Relaxed structures: F-43m AlSb(111)B on P63/mmc WS2(0001)

4 cells of AlSb(111)B on 7 of WS2(0001), with [10-1] along [5-4-10]; the film is strained by −3.9% and −3.9% in the plane and +2.2% along its normal. The learned potential PET-MAD placed the film on the substrate, for up to three pairs of terminations. DFT then relaxed up to 6 Å on each side of the interface, with the rest of the substrate held and the rest of the film rigid, and the same atoms of each slab alone.

The strained slab of F-43m AlSb(111)B alone (28 Al and 28 Sb atoms), relaxed in r2SCAN+rVV10:
56
Lattice="-1.5837 8.2292 0 -6.3348 -5.4861 0 0 0 38.4" pbc="T T F"
Al -7.103 -1.382 7.676
Sb -2.36 -0.46 8.478
Sb -5.576 -3.145 8.867
Sb -6.347 0.828 8.868
Sb -3.068 3.671 8.856
Al -5.521 3.193 9.576
Al -4.553 -0.884 9.853
Al -1.628 1.651 9.854
Al -2.482 6.079 9.851
Sb -5.524 3.187 12.315
Sb -4.727 -0.924 12.484
Sb -1.566 1.812 12.487
Sb -2.359 5.936 12.483
Al -7.107 -1.383 13.421
Al -3.939 1.36 13.421
Al -7.899 2.732 13.421
Al -4.731 5.475 13.421
Sb -7.107 -1.383 16.081
Sb -3.939 1.36 16.081
Sb -7.899 2.732 16.081
Sb -4.731 5.475 16.081
Al -5.523 -3.211 17.059
Al -2.356 -0.468 17.059
Al -6.315 0.903 17.059
Al -3.147 3.646 17.059
Sb -5.523 -3.211 19.719
Sb -2.356 -0.468 19.719
Sb -6.315 0.903 19.719
Sb -3.147 3.646 19.719
Al -4.731 -0.925 20.697
Al -1.564 1.818 20.697
Al -5.523 3.189 20.697
Al -2.356 5.932 20.697
Sb -4.731 -0.926 23.357
Sb -1.564 1.818 23.357
Sb -5.523 3.189 23.357
Sb -2.356 5.932 23.357
Al -7.107 -1.383 24.335
Al -3.939 1.36 24.335
Al -7.899 2.732 24.335
Al -4.731 5.475 24.335
Sb -7.111 -1.374 27.017
Sb -3.963 1.39 26.97
Sb -7.875 2.745 26.97
Sb -4.742 5.461 26.97
Al -2.36 -0.456 27.856
Al -5.521 -3.208 28.023
Al -6.318 0.917 28.027
Al -3.158 3.654 28.024
Al -4.92 -0.969 30.644
Sb -2.355 -0.47 30.552
Al -2.223 5.791 30.639
Sb -5.271 -3.502 30.699
Sb -6.183 1.256 30.704
Al -1.494 1.995 30.652
Sb -3.507 3.579 30.703

The interface (28 Al, 56 S, 28 Sb and 28 W atoms), relaxed in r2SCAN+rVV10:
140
Lattice="-1.5837 8.2292 0 -6.3348 -5.4861 0 0 0 64" pbc="T T F"
S -6.334 -1.83 6.961
S -3.166 -1.83 6.961
S -4.75 0.913 6.961
S -1.583 0.913 6.961
S -6.334 3.656 6.961
S -3.166 3.656 6.961
S -1.583 6.4 6.961
W -6.335 -3.659 8.523
W -4.752 -0.916 8.523
W -1.584 -0.916 8.523
W -6.335 1.827 8.523
W -3.168 1.827 8.523
W -4.752 4.57 8.523
W -1.584 4.57 8.523
S -6.335 -1.829 10.085
S -3.167 -1.829 10.085
S -4.751 0.914 10.085
S -1.584 0.914 10.085
S -6.335 3.657 10.085
S -3.167 3.657 10.085
S -1.584 6.4 10.085
S -6.335 -3.657 13.138
S -4.751 -0.914 13.138
S -1.584 -0.914 13.138
S -6.335 1.829 13.138
S -3.167 1.829 13.138
S -4.751 4.572 13.138
S -1.584 4.572 13.138
W -6.335 -1.829 14.699
W -3.167 -1.829 14.699
W -4.751 0.914 14.699
W -1.584 0.914 14.699
W -6.335 3.657 14.699
W -3.167 3.657 14.699
W -1.584 6.401 14.699
S -6.335 -3.657 16.261
S -4.751 -0.914 16.261
S -1.584 -0.914 16.261
S -6.335 1.829 16.261
S -3.167 1.829 16.261
S -4.751 4.572 16.261
S -1.584 4.572 16.261
S -6.335 -1.829 19.347
S -3.167 -1.829 19.347
S -4.751 0.914 19.347
S -1.584 0.914 19.347
S -6.335 3.657 19.347
S -3.167 3.657 19.347
S -1.584 6.401 19.347
W -6.335 -3.657 20.909
W -4.751 -0.914 20.909
W -1.584 -0.914 20.909
W -6.335 1.829 20.909
W -3.167 1.829 20.909
W -4.751 4.572 20.909
W -1.584 4.572 20.909
S -6.335 -1.829 22.471
S -3.167 -1.829 22.471
S -4.751 0.914 22.471
S -1.584 0.914 22.471
S -6.335 3.657 22.471
S -3.167 3.657 22.471
S -1.584 6.401 22.471
S -6.336 -3.661 25.534
S -4.756 -0.918 25.533
S -1.588 -0.915 25.534
S -6.334 1.826 25.534
S -3.168 1.829 25.534
S -4.753 4.57 25.538
S -1.587 4.574 25.534
W -6.341 -1.832 27.097
W -3.173 -1.831 27.098
W -4.75 0.909 27.097
W -1.586 0.912 27.097
W -6.335 3.652 27.098
W -3.168 3.658 27.098
W -1.585 6.403 27.098
S -6.335 -3.662 28.657
S -4.758 -0.92 28.66
S -1.59 -0.915 28.659
S -6.33 1.824 28.662
S -3.167 1.83 28.657
S -4.753 4.57 28.668
S -1.586 4.576 28.66
Sb -3.882 0.466 31.962
Sb -0.85 3.085 31.962
Sb -1.66 7.388 31.963
Al -5.168 -1.39 33.242
Al -1.607 0.896 33.241
Al -1.802 5.137 33.24
Al -5.758 1.691 33.252
Sb -4.749 -1.875 35.819
Sb -5.543 2.306 35.824
Sb -2.427 5.009 35.819
Sb -1.6 0.896 35.868
Al -5.573 -4.136 36.817
Al -2.392 -1.377 36.816
Al -6.351 -0.015 36.788
Al -3.17 2.719 36.817
Sb -5.561 -4.138 39.466
Sb -2.393 -1.394 39.466
Sb -6.353 -0.023 39.466
Sb -3.185 2.72 39.466
Al -3.977 0.434 40.444
Al -0.809 3.177 40.444
Al -4.769 4.549 40.444
Al -1.601 7.292 40.444
Sb -3.977 0.434 43.104
Sb -0.81 3.177 43.104
Sb -4.769 4.549 43.104
Sb -1.601 7.292 43.104
Al -4.769 -1.852 44.082
Al -1.601 0.891 44.082
Al -5.561 2.263 44.082
Al -2.393 5.006 44.082
Sb -4.769 -1.852 46.742
Sb -1.602 0.891 46.742
Sb -5.561 2.263 46.742
Sb -2.393 5.006 46.742
Al -5.561 -4.137 47.72
Al -2.393 -1.394 47.72
Al -6.353 -0.023 47.72
Al -3.185 2.72 47.72
Sb -5.561 -4.138 50.38
Sb -2.393 -1.394 50.38
Sb -6.353 -0.023 50.38
Sb -3.185 2.72 50.38
Al -3.979 0.428 51.263
Al -0.804 3.178 51.268
Al -4.772 4.553 51.268
Al -1.602 7.292 51.606
Sb -3.943 0.52 53.871
Sb -0.876 3.169 53.878
Sb -4.71 4.497 53.88
Al -4.759 -1.84 54.276
Sb -1.601 7.293 54.657
Al -1.776 1.106 55.243
Al -5.288 2.319 55.24
Al -2.479 4.744 55.248
Sb -3.183 2.718 57.037

The strained slab of F-43m AlSb(111)B alone (28 Al and 28 Sb atoms), relaxed in r2SCAN+rVV10:
56
Lattice="-1.5837 8.2292 0 -6.3348 -5.4861 0 0 0 38.4" pbc="T T F"
Sb -3.869 0.48 6.687
Sb -0.845 3.07 6.682
Sb -1.659 7.392 6.687
Al -5.156 -1.389 7.958
Al -1.6 0.893 7.992
Al -5.754 1.705 7.976
Al -1.802 5.128 7.959
Sb -4.744 -1.871 10.546
Sb -2.42 5.005 10.548
Sb -1.598 0.896 10.617
Sb -5.544 2.308 10.556
Al -6.347 -0.014 11.522
Al -5.57 -4.13 11.556
Al -2.386 -1.381 11.554
Al -3.171 2.719 11.555
Sb -5.554 -4.132 14.205
Sb -2.386 -1.389 14.205
Sb -6.346 -0.017 14.205
Sb -3.178 2.726 14.205
Al -3.97 0.44 15.182
Al -0.803 3.183 15.182
Al -4.762 4.555 15.182
Al -1.594 7.298 15.182
Sb -3.97 0.44 17.843
Sb -0.803 3.183 17.843
Sb -4.762 4.555 17.843
Sb -1.594 7.298 17.843
Al -4.762 -1.846 18.82
Al -1.594 0.897 18.82
Al -5.554 2.269 18.82
Al -2.386 5.012 18.82
Sb -4.762 -1.846 21.481
Sb -1.595 0.897 21.481
Sb -5.554 2.269 21.481
Sb -2.386 5.012 21.481
Al -5.554 -4.132 22.458
Al -2.386 -1.389 22.458
Al -6.346 -0.017 22.458
Al -3.178 2.726 22.458
Sb -5.554 -4.132 25.119
Sb -2.386 -1.389 25.119
Sb -6.346 -0.017 25.119
Sb -3.178 2.726 25.119
Al -3.972 0.434 26.002
Al -0.797 3.184 26.006
Al -4.765 4.559 26.007
Al -1.595 7.298 26.345
Sb -3.936 0.526 28.61
Sb -0.869 3.175 28.616
Sb -4.703 4.503 28.618
Al -4.752 -1.834 29.014
Sb -1.594 7.299 29.396
Al -1.769 1.112 29.982
Al -5.281 2.325 29.978
Al -2.472 4.749 29.987
Sb -3.176 2.724 31.776
